Relaxed crystal structures

SnSe2 (Fdd2), relaxed in r2SCAN:
{"group": "Fdd2", "cell": {"a": 13.318, "b": 25.312, "c": 7.686}, "sites": [["Sn", "8a", 0, 0, 0], ["Sn", "16b", 0.1204, 0.1395, -0.0184], ["Se", "16b", 0.0425, 0.0766, 0.2036], ["Se", "16b", 0.0548, 0.1289, 0.6729], ["Se", "16b", 0.0872, 0.2331, 0.0844]]}

SnSe2 (Pa-3), relaxed in r2SCAN:
{"group": "Pa-3", "cell": {"a": 6.701}, "sites": [["Sn", "4a", 0, 0, 0], ["Se", "8c", 0.3498, 0.3498, 0.3498]]}

GeSe2 (Pa-3), relaxed in r2SCAN:
{"group": "Pa-3", "cell": {"a": 6.391}, "sites": [["Ge", "4a", 0, 0, 0], ["Se", "8c", 0.3541, 0.3541, 0.3541]]}

GeO2 (Pa-3), relaxed in r2SCAN:
{"group": "Pa-3", "cell": {"a": 4.694}, "sites": [["Ge", "4a", 0, 0, 0], ["O", "8c", 0.3437, 0.3437, 0.3437]]}

SnO2 (Fdd2), relaxed in r2SCAN:
{"group": "Fdd2", "cell": {"a": 11.767, "b": 21.581, "c": 6.115}, "sites": [["Sn", "8a", 0, 0, 0], ["Sn", "16b", 0.133, 0.1362, -0.0511], ["O", "16b", 0.0621, 0.0735, 0.1416], ["O", "16b", 0.0458, 0.1322, 0.6784], ["O", "16b", 0.1243, 0.2193, 0.0695]]}

GeO2 (Fdd2), relaxed in r2SCAN:
{"group": "Fdd2", "cell": {"a": 9.958, "b": 19.442, "c": 6.366}, "sites": [["Ge", "8a", 0, 0, 0], ["Ge", "16b", 0.1484, 0.1335, -0.018], ["O", "16b", 0.073, 0.0683, 0.1375], ["O", "16b", 0.0735, 0.1307, 0.7324], ["O", "16b", 0.1215, 0.2144, 0.0937]]}

GeO2 (Fdd2), relaxed in r2SCAN:
{"group": "Fdd2", "cell": {"a": 5.787, "b": 18.719, "c": 10.151}, "sites": [["Ge", "8a", 0, 0, 0], ["Ge", "16b", 0.1, 0.1363, -0.1693], ["O", "16b", 0.2299, 0.0284, 0.0989], ["O", "16b", 0.1174, 0.1193, 0.6603], ["O", "16b", 0.1636, 0.1774, 0.1519]]}
